Relaxed structures: amorphous Sn45In35Zr14Ge6 oxide

A learned potential made each cell by melting and quenching, and DFT then relaxed it at 0 K.

A cell of the glass, with its volume free (Ge2In12O64Sn16Zr5), relaxed in r2SCAN+rVV10:
99
Lattice="10.8597 0 0 0 10.8597 0 0 0 10.8597" pbc="T T T"
O 1.025 3.62 0.139
O 9.895 1.226 0.413
O 1.63 0.099 0.502
In 6.832 8.423 0.599
O 8.368 6.882 0.68
O 3.101 6.055 0.833
O 6.131 5.545 0.985
Sn 3.138 9.748 1.012
O 4.473 0.532 1.115
Zr 10.335 4.269 1.126
O 7.239 1.595 1.181
Sn 4.4 4.563 1.266
In 10.342 7.924 1.38
Ge 8.712 0.598 1.492
O 4.722 8.562 1.455
O 7.98 9.866 1.646
O 0.342 5.991 1.757
O 2.793 2.301 1.987
O 1.745 8.413 1.985
O 8.376 4.072 2.088
O 5.289 3.242 2.532
O 10.366 9.789 2.495
In 7.68 5.989 2.624
Sn 2.194 6.511 2.591
O 6.77 7.875 2.844
O 10.818 3.328 2.866
O 2.973 10.54 2.933
Sn 4.259 1.277 3.014
Sn 7.199 2.652 3.02
O 2.957 4.641 3.067
O 8.78 1.17 3.197
Ge 5.064 8.194 3.159
O 9.349 7.292 3.283
Sn 1.813 2.947 3.598
O 4.042 6.856 3.569
In 8.592 9.265 3.673
Sn 1.17 9.972 3.674
O 0.804 1.084 3.921
O 6.046 1.125 3.919
O 6.507 5.082 4.146
O 5.003 9.486 4.275
O 1.41 6.508 4.439
Sn 10.048 2.204 4.487
O 3.523 2.494 4.613
In 4.507 4.492 4.597
O 8.302 3.238 4.723
In 10.433 7.129 5.141
O 2.231 9.071 5.082
O 10.449 9.366 5.066
O 0.731 3.321 5.354
O 7.574 9.125 5.45
Zr 5.923 10.37 5.79
Sn 7.508 4.732 5.916
O 8.685 6.368 5.865
Sn 2.515 7.39 6.044
O 9.567 1.116 6.079
O 3.683 5.754 6.119
O 5.753 3.715 6.334
O 1.505 0.573 6.621
O 6.925 1.1 6.565
O 4.284 0.363 6.707
Sn 10.575 10.402 6.832
O 6.367 6.191 6.885
O 0.719 7.065 6.965
In 1.695 2.63 7.12
Zr 7.636 7.802 7.191
O 8.802 3.807 7.361
O 3.388 8.628 7.437
O 5.989 9.002 7.409
O 9.347 8.875 7.508
Zr 8.334 1.805 7.741
In 5.159 2.053 7.681
O 3.559 3.433 7.732
Sn 4.816 5.099 7.74
Zr 2.842 10.608 8.053
O 0.962 4.209 8.216
O 0.904 9.689 8.404
O 9.668 0.542 8.543
Sn 10.055 4.916 8.604
O 8.76 6.455 8.604
In 10.716 7.89 8.786
O 3.802 6.369 8.929
O 6.183 4.427 9.047
Sn 4.769 8.282 8.964
O 1.472 1.351 9.059
O 6.85 1.813 9.054
O 4.07 1.001 9.273
O 6.496 7.314 9.477
O 0.352 6.186 9.838
In 2.211 5.159 9.879
O 3.254 9.246 9.908
Sn 0.122 0.046 10.034
Sn 7.364 5.578 10.134
O 6.028 9.683 10.062
O 9.031 4.306 10.252
In 5.876 0.81 10.529
O 3.773 3.693 10.484
O 10.243 9.051 10.503
In 2.553 1.994 10.76

A cell of the glass, with its volume free (Ge2In12O64Sn16Zr5), relaxed in r2SCAN+rVV10:
99
Lattice="10.7769 0 0 0 10.7769 0 0 0 10.7769" pbc="T T T"
O 2.856 0.061 0.135
O 5.393 7.158 0.114
O 8.656 6.832 0.233
O 3.615 5.237 0.317
Zr 2.217 2.011 0.575
O 9.614 4.107 0.663
Sn 6.751 0.465 0.795
O 6.481 2.495 0.804
O 6.57 9.275 0.963
O 0.192 1.465 1.16
Sn 7.686 3.966 1.334
O 1.658 6.612 1.339
O 8.635 0.889 1.354
O 3.994 2.99 1.378
O 3.95 8.545 1.545
O 9.644 8.935 1.539
O 1.427 3.685 1.608
Zr 5.853 7.617 2.005
O 1.187 9.711 1.992
O 5.085 0.372 2.135
Sn 3.114 10.187 2.194
In 2.81 5.112 2.289
Sn 10.199 10.657 2.43
O 6.69 5.469 2.467
O 2.575 1.304 2.649
Sn 10.561 3.173 2.583
In 0.619 7.852 2.698
Sn 4.457 2.02 3.08
O 8.741 3.885 3.051
O 4.396 6.341 3.136
O 7.685 8.042 3.244
O 10.372 6.253 3.493
O 10.186 1.457 3.649
O 6.214 2.832 3.636
In 8.42 6.053 3.594
O 3.672 3.837 3.899
O 5.361 8.629 3.918
O 2.819 9.466 4.094
O 10.461 9.405 4.235
O 0.684 3.901 4.261
Zr 5.611 4.879 4.35
O 7.255 0.034 4.41
O 1.861 6.831 4.359
Ge 6.976 9.091 4.505
Sn 3.693 7.625 4.62
O 4.408 1.132 5.003
O 7.09 6.019 5.165
In 2.328 3.102 5.31
Sn 0.407 5.676 5.33
Sn 6.496 1.676 5.404
O 1.583 1.18 5.509
In 10.223 1.344 5.731
O 4.439 6.051 5.755
Sn 2.96 10.54 5.837
O 8.327 2.233 6
O 5.829 3.591 5.964
O 9.338 5.108 5.993
Ge 10.57 9.156 6
O 7.404 8.551 6.139
O 10.207 7.442 6.229
O 3.962 8.787 6.256
O 1.685 4.786 6.613
O 9.495 10.372 6.74
Zr 8.221 6.649 6.85
O 1.341 9.515 6.806
O 6.169 0.741 7.206
O 0.008 2.745 7.204
O 3.336 2.905 7.206
In 4.759 4.615 7.396
In 8.84 3.487 7.558
In 4.566 7.558 7.733
O 3.315 0.22 7.836
O 6.354 6.172 7.769
In 7.497 9.934 7.893
Sn 1.605 3.362 8.269
Sn 4.702 1.521 8.432
O 8.852 5.36 8.543
O 3.601 5.892 8.559
O 8.511 8.054 8.555
O 5.893 8.769 8.729
O 5.676 3.253 8.766
In 1.85 10.114 9.035
O 8.657 2.45 9.331
O 3.012 8.38 9.366
O 1.086 4.865 9.515
O 0.982 1.86 9.554
O 3.331 2.731 9.711
In 6.975 6.754 9.687
O 10.752 10.157 9.79
O 0.28 7.32 9.894
O 8.243 10.443 9.865
O 5.438 0.472 9.993
Sn 10.042 5.569 10.139
Zr 2.36 6.541 10.139
Sn 9.803 1.168 10.198
Sn 9.464 8.667 10.322
In 4.72 9.253 10.414
Sn 4.968 3.809 10.602
O 6.699 4.847 10.615

A cell of the glass, with its volume free (Ge2In12O62Sn15Zr5), relaxed in r2SCAN+rVV10:
96
Lattice="10.7191 0 0 0 10.7191 0 0 0 10.7191" pbc="T T T"
O 3.407 8.724 0.28
O 0.582 8.193 0.525
O 3.843 5.947 0.59
In 2.908 1.602 0.657
O 5.069 3.198 0.665
Zr 0.475 4.138 0.774
O 8.894 0.069 1.137
O 9.308 3.323 1.061
O 10.081 6.005 1.106
O 5.548 7.767 1.294
Sn 6.724 0.124 1.374
In 7.548 7.115 1.373
O 7.15 5.117 1.617
O 4.783 0.649 1.681
O 0.921 1.728 1.683
Sn 5.159 4.882 1.72
Zr 3.651 7.715 2.164
Sn 0.018 7.509 2.447
O 8.88 8.252 2.423
O 6.968 1.774 2.511
Sn 10.295 0.484 2.62
O 1.203 4.429 2.572
O 3.294 2.346 2.687
Ge 5.083 2.04 2.84
In 8.15 3.499 2.757
O 0.626 9.452 2.922
O 1.9 7.067 3.038
O 6.448 9.65 3.026
O 4.494 6.157 3.163
O 5.534 3.705 3.318
O 3.569 9.312 3.44
Sn 1.484 2.712 3.512
O 9.942 2.438 3.598
O 10.214 6.148 3.876
O 7.246 6.737 4.163
In 8.036 8.901 4.248
O 9.161 10.659 4.17
O 1.099 0.954 4.39
O 5.244 1.317 4.549
Sn 5.137 9.864 4.601
In 1.841 9.795 4.664
O 7.879 3.887 4.839
In 1.439 5.803 4.776
O 1.969 3.785 5.109
In 5.417 5.952 5.05
Zr 8.708 5.843 5.251
In 9.827 1.412 5.519
O 4.938 7.948 5.559
Sn 6.48 2.556 5.697
O 9.182 7.901 5.704
O 6.793 9.86 5.659
O 3.252 6.037 5.938
O 5.223 4.036 5.987
O 1.424 8.13 5.954
O 3.625 10.096 6.003
O 10.484 5.569 6.378
O 7.964 1.551 6.526
In 3.309 3.666 6.721
O 0.165 10.584 6.749
O 7.282 5.876 6.796
Zr 3.404 7.865 6.856
O 10.575 2.675 6.966
Sn 10.348 8.708 7.02
O 2.59 1.761 7.43
O 5.565 1.531 7.504
In 7.069 10.562 7.53
Sn 3.876 0.302 7.87
Sn 0.07 4.399 7.927
O 2.01 4.7 7.956
O 8.532 9.172 8.092
O 2.594 9.435 8.194
O 5.287 9.491 8.33
In 0.7 1.296 8.36
O 4.512 4.079 8.668
Sn 7.478 5.514 8.667
O 3.798 6.988 8.718
O 0.329 8.054 8.803
O 7.328 3.583 9.03
O 9.469 5.645 9.012
O 9.536 0.614 9.215
Sn 5.542 2.565 9.515
O 10.656 3.133 9.516
Sn 3.069 5.134 9.633
O 4.141 1.108 9.723
O 6.446 6.57 9.885
Zr 5.156 8.127 9.968
Sn 1.766 9.151 9.96
O 1.495 0.363 10.141
In 8.751 2.334 10.094
O 1.121 5.739 10.116
Sn 8.788 9.694 10.057
Ge 10.408 6.86 10.2
O 6.947 1.269 10.259
O 8.846 7.749 10.419
O 6.856 9.421 10.634
O 2.318 3.53 10.702

A cell of the glass, with its volume free (Ge2In12O64Sn16Zr5), relaxed in r2SCAN+rVV10:
99
Lattice="10.7877 0 0 0 10.7877 0 0 0 10.7877" pbc="T T T"
O 9.681 2.679 0.053
O 9.707 6.834 0.053
O 6.454 2.925 0.37
Sn 0.81 5.831 0.407
Sn 8.422 8.282 0.584
In 4.918 9.357 0.65
O 1.586 3.806 0.775
Zr 6.268 5.016 0.897
O 9.837 9.595 1.042
Sn 0.6 2.029 1.106
O 4.373 4.459 1.073
Ge 8.192 2.34 1.154
O 8.219 4.174 1.345
O 6.933 9.302 1.449
In 5.088 1.879 1.656
O 1.199 0.062 1.798
O 7.554 6.771 1.76
O 4.294 0.044 2.044
O 5.014 7.749 2.029
O 10.373 5.499 2.295
O 2.105 6.259 2.256
O 7.125 1.702 2.501
O 9.785 1.886 2.475
In 2.847 4.242 2.645
O 1.596 2.426 2.925
Sn 8.459 5.285 2.985
Zr 10.414 10.015 3.029
O 6.472 4.697 3.077
In 2.649 0.507 3.337
O 4.287 2.817 3.317
O 0.276 8.263 3.258
Zr 6.686 8.339 3.332
In 3.552 7.44 3.424
Sn 0.63 6.384 3.749
O 8.49 9.845 3.651
O 2.967 9.346 4.094
Sn 7.567 0.789 4.217
Sn 10.769 2.706 4.24
O 4.029 5.447 4.237
O 7.816 6.81 4.292
O 0.59 0.497 4.417
O 1.407 4.595 4.373
O 6.121 10.236 4.352
O 9.198 4.097 4.496
Sn 5.465 3.875 4.611
O 5.225 7.97 4.72
O 3.66 0.875 5.186
O 6.553 2.236 5.223
O 2.019 7.132 5.177
O 9.165 1.501 5.338
O 10.158 6.635 5.339
Sn 4.451 9.778 5.372
Sn 2.833 5.382 5.932
O 1.004 2.662 6.024
O 3.969 3.7 6.078
O 6.703 4.699 6.154
Zr 8.273 6.189 6.159
In 0.177 0.479 6.518
In 8.08 2.922 6.541
O 10.257 9.285 6.493
Sn 3.045 2.047 6.723
Sn 0.584 7.528 6.693
O 1.172 5.532 7.107
O 7.583 9.714 7.201
O 6.846 7.07 7.331
O 4.506 9.358 7.304
O 2.041 0.432 7.423
O 9.165 4.592 7.352
O 3.81 6.272 7.479
O 4.638 1.393 7.798
Sn 0.401 3.821 7.837
O 9.508 7.247 7.771
O 10.2 2.031 7.858
Ge 9.028 9.025 7.932
O 1.765 8.376 7.99
In 5.639 5.476 8.053
O 7.675 1.982 8.346
O 2.248 3.167 8.288
Sn 6.152 8.797 8.354
In 3.51 10.737 8.811
O 9.983 10.11 8.948
O 5.156 3.719 8.95
Sn 2.967 7.405 9.231
In 8.923 5.708 9.315
Zr 5.942 1.818 9.355
O 7.895 8.474 9.449
Sn 9.393 1.193 9.478
O 10.753 4.793 9.563
O 4.973 7.632 9.596
O 5.62 10.399 9.618
O 6.963 5.537 9.829
In 3.313 3.694 10.05
O 2.584 5.635 10.02
O 0.665 0.947 10.195
O 3.046 9.428 10.278
O 4.029 1.736 10.525
O 1.365 7.682 10.642
In 0.899 9.684 10.716
O 7.877 0.913 10.776

A cell of the glass, with its volume free (Ge2In12O62Sn15Zr5), relaxed in r2SCAN+rVV10:
96
Lattice="10.7163 0 0 0 10.7163 0 0 0 10.7163" pbc="T T T"
In 0.918 0.731 0.204
Sn 4.624 0.335 0.28
O 1.862 7.955 0.439
O 2.709 10.496 0.421
Sn 10.224 3.569 0.531
In 2.263 5.934 0.524
In 8.375 0.327 0.661
O 6.361 8.14 0.698
O 0.336 5.328 0.895
O 1.405 2.656 0.96
Zr 6.471 3.38 1.213
O 6.675 5.4 1.324
O 8.977 7.318 1.308
O 10.629 9.827 1.319
O 4.792 1.847 1.69
O 7.461 1.753 1.996
In 3.159 3.102 2.029
O 4.639 9.944 2.041
O 9.175 3.982 2.159
In 2.619 8.996 2.209
O 3.001 5.145 2.321
O 8.019 9.954 2.368
Sn 7.349 8.032 2.471
In 10.055 6.04 2.615
O 1.189 7.319 2.819
In 6.129 0.35 3.157
O 10.334 1.267 3.215
O 5.808 3.737 3.188
In 10.013 9.89 3.318
In 8.667 2.548 3.6
O 6.203 6.605 3.727
O 9.119 7.861 3.806
O 1.626 10.081 3.753
O 2.783 2.398 3.953
O 6.361 9.107 4.017
Sn 2.171 6.13 4.086
O 3.466 7.821 4.135
Ge 6.526 4.921 4.217
O 0.386 5.068 4.201
O 8.29 4.751 4.381
O 7.06 1.601 4.599
Zr 0.978 1.691 4.674
Sn 5.259 7.889 5.164
O 3.344 5.077 5.277
O 8.899 10.248 5.283
O 9.975 2.724 5.364
Zr 2.213 9.227 5.577
Sn 3.744 3.189 5.652
O 1.353 7.433 5.684
Sn 9.851 4.674 5.774
Sn 8.871 8.345 5.76
O 0.842 0.161 5.926
O 5.97 4.614 5.85
O 4.232 9.468 5.922
O 4.646 1.501 6.131
O 7.091 7.574 6.157
In 7.51 0.862 6.409
O 1.857 2.682 6.353
O 9.483 6.557 6.392
O 4.908 6.82 6.968
O 0.692 4.96 7.101
O 10.286 8.834 7.199
O 8.389 4.466 7.308
Sn 6.849 5.874 7.267
Sn 4.428 0.054 7.539
O 6.412 10.212 7.464
Sn 0.428 6.95 7.564
O 2.452 10.053 7.589
O 3.842 3.753 7.708
Zr 0.134 0.056 7.833
O 9.119 1.27 7.762
O 6.643 2.419 8.08
O 2.348 7.259 8.142
Zr 1.496 3.406 8.259
Sn 3.763 5.831 8.289
Sn 8.526 2.981 8.681
O 1.168 1.502 8.829
Ge 5.159 3.054 8.842
O 5.776 4.966 8.752
O 7.128 7.141 8.906
O 4.257 1.457 9.087
O 10.372 3.7 9.195
In 6.786 9.226 9.326
O 4.606 9.564 9.332
O 10.418 6.87 9.387
O 2.391 4.784 9.459
In 2.634 8.888 9.462
O 0.629 9.694 9.5
O 8.749 9.537 9.915
O 4.168 6.658 10.132
O 6.522 0.379 10.436
O 4.985 3.513 10.542
O 7.979 3.575 10.462
Sn 6.123 6.367 10.48
O 9.77 1.637 10.713
Sn 10.214 8.331 10.676

A cell of the glass, with its volume free (Ge3In12O64Sn16Zr4), relaxed in r2SCAN+rVV10:
99
Lattice="10.8321 0 0 0 10.8321 0 0 0 10.8321" pbc="T T T"
O 6.257 4.577 0.108
O 9.878 9.392 0.129
Sn 8.236 8.212 0.318
In 7.536 3.117 0.695
O 4.219 6.474 0.764
Ge 4.315 0.871 0.933
In 5.078 8.378 0.96
O 6.937 9.438 1.183
In 0.673 10.078 1.183
O 5.89 1.582 1.276
O 8.736 1.622 1.276
O 9.381 4.463 1.354
Sn 2.651 5.433 1.543
O 4.001 10.034 1.589
Sn 10.459 2.683 1.844
O 7.795 6.699 1.781
Zr 5.837 5.616 1.882
O 3.287 1.503 2.193
O 4.229 4.358 2.171
In 7.458 0.244 2.339
O 1.139 4.025 2.317
O 0.487 0.958 2.36
O 10.492 7.038 2.362
Ge 9.212 5.878 2.459
O 6.808 3.994 2.694
O 5.429 7.382 2.866
O 1.548 9.291 2.882
In 4.837 2.659 3.265
O 2.272 6.179 3.344
O 9.104 10.248 3.457
Sn 3.052 10.424 3.579
O 6.893 1.586 3.803
O 9.731 2.692 3.797
O 8.904 5.227 4.037
In 0.701 7.629 4.039
Sn 1.547 4.419 4.226
O 6.387 9.776 4.172
In 10.49 0.833 4.317
O 3.112 3.254 4.408
Zr 7.776 3.411 4.52
Ge 5.496 8.048 4.546
O 4.214 0.876 4.624
O 3.875 8.839 4.56
O 1.702 0.436 5.011
Sn 8.263 9.229 4.954
O 7.142 7.543 5.056
O 5.595 3.206 5.162
O 0.523 5.81 5.251
O 4.623 6.438 5.38
O 9.714 7.947 5.365
In 6.136 0.704 5.605
O 1.5 8.491 5.711
O 7.177 4.882 5.836
O 1.179 3.312 5.927
In 8.661 6.273 6.023
Zr 3.009 2.032 6.059
O 10.008 10.729 6.127
O 7.964 2.055 6.176
Sn 5.264 4.8 6.389
In 3.282 7.718 6.517
O 7.48 10.134 6.617
Sn 1.012 10.115 6.742
O 5.153 8.662 6.86
O 9.522 4.459 6.962
Sn 0.664 4.98 7.072
O 4.728 1.136 7.15
O 3.769 3.654 7.22
O 2.451 5.995 7.445
O 1.851 0.996 7.564
Sn 8.395 3.004 7.878
O 7.515 6.766 7.888
O 2.406 9.162 7.914
O 6.402 3.755 8.046
Zr 8.739 10.728 8.067
O 10.502 9.538 8.28
O 9.798 1.619 8.431
O 4.96 5.864 8.389
O 10.822 6.357 8.446
Sn 6.201 8.288 8.454
O 1.277 3.868 8.638
Sn 5.265 2.115 8.774
O 7.213 1.449 8.911
Sn 3.173 4.814 8.946
In 0.914 1.867 9.222
Sn 6.832 5.435 9.25
O 7.79 9.301 9.228
Sn 0.083 8.039 9.549
O 8.518 4.183 9.576
Sn 2.971 9.862 9.629
O 4.654 8.812 9.748
O 4.003 3.229 9.871
O 4.336 0.619 10.007
In 10.535 4.91 10.174
O 6.606 7.22 10.33
O 1.693 0.348 10.461
O 9.595 6.849 10.53
O 1.883 5.439 10.559
O 1.707 8.537 10.616
O 0.129 2.938 10.783
